Relaxed surfaces of La3Au9In2 (Immm)

Miller indices refer to the conventional cell with roughly a = 4.7 Å, b = 9.7 Å, c = 14.1 Å. A slab's termination, or an adsorbate's site, needn't be the most stable one. Unless it was free, the lattice is the bulk crystal's, which may come from another functional.

A (011) slab (36 Au, 8 In and 12 La atoms), relaxed in r2SCAN with the first 22 atoms held:
56
Lattice="8.8115 0 0 -2.4785 9.0119 0 0 0 31.4953" pbc="T T F"
Au 8.037 2.211 12.993
Au 6.798 6.716 12.993
La 5.498 3.935 14.041
La 4.259 8.441 14.041
Au 3.943 1.084 14.135
Au 2.704 5.59 14.135
In 1.272 0.35 14.313
In 0.033 4.856 14.313
Au 2.353 3.071 15.219
Au 1.114 7.577 15.219
Au -0.297 2.342 15.748
Au -1.536 6.848 15.748
Au 5.865 1.613 16.276
Au 4.626 6.119 16.276
In 6.946 4.334 17.182
In 5.706 8.84 17.182
Au 4.275 3.599 17.36
Au 3.036 8.105 17.36
La 2.72 0.748 17.454
La 1.481 5.254 17.454
Au 0.181 2.473 18.502
Au -1.059 6.979 18.502
Au 5.53 3.949 8.22
Au 2.732 3.171 8.816
In 3.493 5.923 8.845
Au 1.208 7.62 8.829
In 4.757 1.209 8.87
Au 2.031 0.651 9.616
La 7.897 2.27 9.636
Au 0.903 5.021 9.61
La 6.761 6.613 9.615
Au 4.15 8.409 10.027
Au 5.3 3.89 10.978
Au 0.293 0.075 11.607
Au -0.779 4.638 11.682
Au 5.401 1.251 11.782
Au 4.031 6.2 11.781
La 2.261 3.037 11.94
La 1.023 7.556 11.943
La 5.956 1.634 19.552
La 4.718 6.153 19.555
Au 2.948 2.989 19.714
Au 1.578 7.939 19.713
Au -1.054 4.551 19.813
Au 0.353 0.103 19.888
Au 1.679 5.3 20.517
Au 2.829 0.78 21.468
La 0.218 2.576 21.88
Au 6.076 4.169 21.886
La -0.918 6.919 21.859
Au 4.948 8.539 21.879
In 2.221 7.981 22.626
Au 5.771 1.569 22.667
In 3.486 3.266 22.651
Au 4.247 6.019 22.679
Au 1.449 5.241 23.275

A (011) slab (18 Au, 4 In and 6 La atoms), relaxed in r2SCAN with the first 11 atoms held:
28
Lattice="4.6733 0 0 2.3366 8.496 0 0 0 30.9667" pbc="T T F"
Au 4.673 8.336 12.993
La 2.337 6.345 14.041
Au 4.673 4.089 14.135
In 4.673 1.32 14.313
Au 2.337 3.083 15.219
Au 2.337 0.335 15.748
Au 4.673 6.083 16.276
In 2.337 7.846 17.182
Au 2.337 5.076 17.36
La 4.673 2.821 17.454
Au 2.337 0.83 18.502
Au 2.337 6.492 8.099
Au 2.337 3.368 8.729
In 4.673 4.966 8.735
La 4.673 8.28 9.531
Au 4.673 2.232 9.562
Au 2.337 6.352 10.848
Au 4.673 0.546 11.662
Au 4.673 5.351 11.731
La 2.337 3.003 11.879
La 4.673 6.172 19.516
Au 2.337 3.54 19.671
Au 4.673 0.324 19.834
Au 4.673 2.986 21.283
La 2.337 0.884 21.777
Au 2.337 7.028 21.852
In 2.337 4.234 22.49
Au 4.673 5.785 22.58

A (123) slab (36 Au, 8 In and 12 La atoms), relaxed in r2SCAN with the first 28 atoms held:
56
Lattice="8.8115 0 0 -2.7674 13.1205 0 0 0 25.5178" pbc="T T F"
Au 1.863 13.037 10.543
Au 0.53 4.239 10.72
Au 4.624 2.651 10.949
In 6.671 4.931 11.022
La 0.546 10.102 11.001
La 7.724 1.241 11.398
Au 0.179 6.901 11.378
Au 6.341 7.802 11.398
Au 3.691 8.702 11.417
La 3.324 5.501 11.794
In 6.011 10.672 11.773
Au -0.754 12.952 11.846
Au 3.34 11.364 12.076
Au 2.007 2.566 12.253
Au 5.87 3.507 13.265
Au 1.769 7.829 13.442
La 4.553 0.572 13.723
Au 5.863 6.242 13.672
In -0.902 8.522 13.744
La 0.152 4.832 14.12
Au 1.418 10.492 14.101
Au -1.231 11.392 14.12
Au 4.93 12.292 14.139
In 1.206 1.142 14.496
La 4.563 9.091 14.517
Au 3.253 3.422 14.569
Au 7.347 1.834 14.798
Au 3.246 6.157 14.975
Au 0.909 12.41 8.026
Au 0.605 9.7 8.1
In 5.391 1.588 8.173
Au 7.922 0.445 8.448
La -0.49 6.359 8.464
Au 7.763 3.198 8.667
Au 5.21 4.422 8.665
In 4.841 7.146 8.722
Au 2.493 4.997 8.785
Au 6.761 9.095 8.827
La 3.896 10.769 9.008
La 2.126 1.82 9.166
Au 2.192 7.776 9.288
Au -1.772 11.816 9.396
Au 6.882 7.377 16.122
Au 2.917 11.417 16.23
La 5.75 4.253 16.351
La 1.214 8.424 16.509
Au 5.384 1.076 16.732
Au -1.652 10.099 16.691
In 0.268 12.048 16.796
Au 2.667 1.651 16.852
Au 0.113 2.875 16.851
Au -0.045 5.628 17.069
La 5.599 12.834 17.054
In 2.486 4.485 17.345
Au 4.504 9.494 17.418
Au 4.2 6.783 17.491

A (013) slab (54 Au, 12 In and 18 La atoms), relaxed in r2SCAN:
84
Lattice="4.6733 0 0 0 32.0674 0 0 0 28.2422" pbc="T T F"
Au 2.337 19.133 8.315
Au 0 2.682 8.423
La 2.337 4.799 8.505
La 0 21.101 8.644
In 2.337 28.989 8.692
La 0 31.317 8.694
Au 2.337 8.53 8.887
Au 0 7.092 9.104
Au 0 17.79 9.234
Au 0 24.817 9.223
Au 2.337 1.497 9.278
Au 2.337 11.446 9.263
In 0 12.998 9.265
Au 0 27.74 9.336
Au 2.337 23.387 9.375
In 0 9.897 9.661
In 2.337 26.224 10.022
Au 0 4.826 10.529
Au 0 15.349 10.706
Au 2.337 21.09 10.77
Au 2.337 31.197 10.831
Au 2.337 13.682 11.11
La 2.337 17.55 11.254
Au 2.337 3.674 11.434
Au 0 29.702 11.405
Au 0 19.822 11.478
La 0 1.525 11.615
La 2.337 7.17 11.693
La 0 23.237 11.893
Au 2.337 10.847 12.107
Au 0 26.864 12.168
Au 0 9.339 12.417
Au 2.337 25.382 12.73
La 0 12.761 13.113
La 2.337 28.748 13.247
In 0 4.596 13.259
Au 0 16.427 13.287
Au 2.337 0.296 13.485
In 2.337 20.602 13.471
Au 2.337 14.925 13.76
Au 0 30.919 14.021
Au 2.337 3.06 14.121
Au 0 19.094 14.121
Au 0 7.27 14.221
Au 2.337 23.263 14.482
Au 2.337 5.825 14.757
In 2.337 17.587 14.771
In 0 1.525 14.983
La 2.337 9.441 14.995
Au 0 21.761 14.955
La 0 25.428 15.129
Au 2.337 12.806 15.513
Au 0 28.849 15.825
Au 0 11.324 16.075
Au 2.337 27.341 16.135
La 0 14.952 16.349
La 2.337 31.019 16.549
La 0 4.596 16.628
Au 2.337 2.447 16.808
Au 0 8.486 16.837
Au 0 18.366 16.764
La 2.337 20.639 16.988
Au 2.337 24.506 17.132
Au 2.337 6.992 17.411
Au 2.337 17.098 17.472
Au 0 22.839 17.536
Au 0 1.294 17.713
In 2.337 11.964 18.22
In 0 28.291 18.581
Au 0 10.449 18.906
Au 2.337 14.802 18.868
Au 2.337 4.624 18.964
Au 0 13.372 19.019
Au 0 20.398 19.008
In 0 25.19 18.977
Au 2.337 26.743 18.979
Au 0 31.096 19.139
Au 2.337 29.658 19.355
La 0 6.871 19.549
In 2.337 9.199 19.551
La 0 17.087 19.598
La 2.337 1.322 19.737
Au 0 3.439 19.819
Au 2.337 19.056 19.927

A (001) slab (18 Au, 4 In and 6 La atoms), relaxed in r2SCAN with the first 9 atoms held:
28
Lattice="4.6733 0 0 0 9.615 0 0 0 27.6832" pbc="T T F"
Au 2.337 0 12.858
In 0 1.74 12.858
La 2.337 4.808 12.858
In 0 7.875 12.858
Au 2.337 1.991 14.825
Au 2.337 7.624 14.825
Au 0 3.454 15.041
Au 0 6.161 15.041
La 0 0 15.874
Au 0 2.907 7.872
Au 0 6.708 7.872
Au 2.337 1.391 8.106
Au 2.337 8.224 8.106
La 2.337 4.808 8.79
La 0 0 9.679
Au 0 3.481 10.755
Au 0 6.134 10.755
Au 2.337 2.032 10.949
Au 2.337 7.583 10.949
La 2.337 4.808 16.888
Au 2.337 1.364 17.751
Au 2.337 8.252 17.751
Au 0 2.764 17.9
Au 0 6.851 17.9
La 0 0 19.534
Au 0 4.808 19.785
In 2.337 3.057 20.101
In 2.337 6.558 20.101
